Relaxed point defects in Nb5W2 (R-3m)

Each is one defect in a periodic cell, named by the atoms that it adds and removes. Nearby atoms may have rearranged, and its site needn't be the most stable one. Unless it was free, the lattice is the bulk crystal's, which may come from another functional.

One Nb vacancy (Nb34W14), relaxed in r2SCAN:
48
Lattice="-2.3097 -6.6676 6.5403 -6.9292 -1.3335 -6.5403 4.6195 -5.3341 -6.5403" pbc="T T T"
Nb -2.31 -6.668 -10.396
Nb -2.326 -9.325 -9.325
Nb 0 -5.353 -9.325
Nb -4.603 -5.325 -9.325
Nb -2.31 -6.668 -7.464
Nb -4.611 -10.757 -7.436
Nb 2.383 -6.616 -7.436
Nb -4.701 -2.63 -7.436
Nb -2.318 -9.354 -6.54
Nb -4.632 -5.317 -6.54
Nb 0.021 -5.332 -6.54
Nb -4.622 -8.014 -5.627
Nb 0.012 -7.997 -5.627
Nb -2.32 -3.992 -5.627
W 0.014 -10.674 -4.635
W -4.615 -10.65 -4.618
W -6.941 -6.677 -4.635
W -2.31 -6.668 -4.633
W 2.292 -6.673 -4.618
W -4.606 -2.68 -4.618
W -0.002 -2.652 -4.635
Nb -2.305 -9.348 -3.768
Nb -4.634 -5.331 -3.768
Nb 0.01 -5.323 -3.768
Nb -4.629 -8.012 -2.772
Nb 0.014 -8.004 -2.772
Nb -2.314 -3.987 -2.772
W -4.618 -10.683 -1.905
W -0.013 -10.655 -1.922
W -6.911 -6.663 -1.922
W -2.31 -6.668 -1.907
W 2.322 -6.658 -1.905
W -4.634 -2.661 -1.905
W -0.005 -2.685 -1.922
Nb -2.3 -9.343 -0.913
Nb -4.632 -5.339 -0.913
Nb 0.002 -5.321 -0.913
Nb -4.641 -8.003 0
Nb 0.013 -8.018 0
Nb -2.301 -3.981 0
Nb 0.081 -10.706 0.895
Nb -7.002 -6.719 0.895
Nb -2.31 -6.668 0.924
Nb -0.008 -2.578 0.895
Nb -4.62 -7.983 2.785
Nb -0.016 -8.011 2.785
Nb -2.294 -4.01 2.785
Nb -2.31 -6.668 3.855

One W vacancy (Nb35W13), relaxed in r2SCAN:
48
Lattice="-2.3097 -6.6676 6.5403 -6.9292 -1.3335 -6.5403 4.6195 -5.3341 -6.5403" pbc="T T T"
Nb -2.31 -6.668 -10.31
Nb -2.318 -9.319 -9.333
Nb -4.602 -5.335 -9.333
Nb -0.01 -5.349 -9.333
Nb -4.627 -10.657 -7.463
Nb 2.304 -6.679 -7.463
Nb -4.607 -2.666 -7.463
Nb -2.31 -6.668 -7.434
Nb -2.316 -9.353 -6.578
Nb -4.632 -5.319 -6.578
Nb 0.019 -5.33 -6.578
Nb -2.312 -11.988 -5.612
Nb -4.589 -7.972 -5.636
Nb -0.04 -7.99 -5.636
Nb -6.916 -4.005 -5.612
Nb -2.3 -4.041 -5.636
Nb 2.299 -4.01 -5.612
W -0.017 -10.651 -4.637
W -4.61 -10.645 -4.638
W -6.906 -6.662 -4.637
W 2.285 -6.671 -4.638
W -4.604 -2.687 -4.638
W -0.006 -2.69 -4.637
Nb -2.316 -9.246 -3.792
Nb -4.54 -5.373 -3.792
Nb -0.074 -5.384 -3.792
Nb -4.63 -8 -2.777
Nb 0.004 -8.011 -2.777
Nb -2.303 -3.992 -2.777
W -4.602 -10.667 -1.92
W -0.012 -10.667 -1.926
W -6.922 -6.658 -1.926
W -2.31 -6.668 -1.921
W 2.3 -6.653 -1.92
W -4.627 -2.683 -1.92
W 0.005 -2.678 -1.926
Nb -2.317 -9.327 -0.932
Nb -4.609 -5.332 -0.932
Nb -0.003 -5.344 -0.932
Nb -4.608 -7.983 -0.005
Nb -0.021 -8 -0.005
Nb -2.3 -4.019 -0.005
Nb 0 0 0.002
Nb -2.31 -6.668 0.932
Nb -4.618 -8.011 2.768
Nb 0.008 -7.995 2.768
Nb -2.319 -3.997 2.768
Nb -2.31 -6.668 3.751
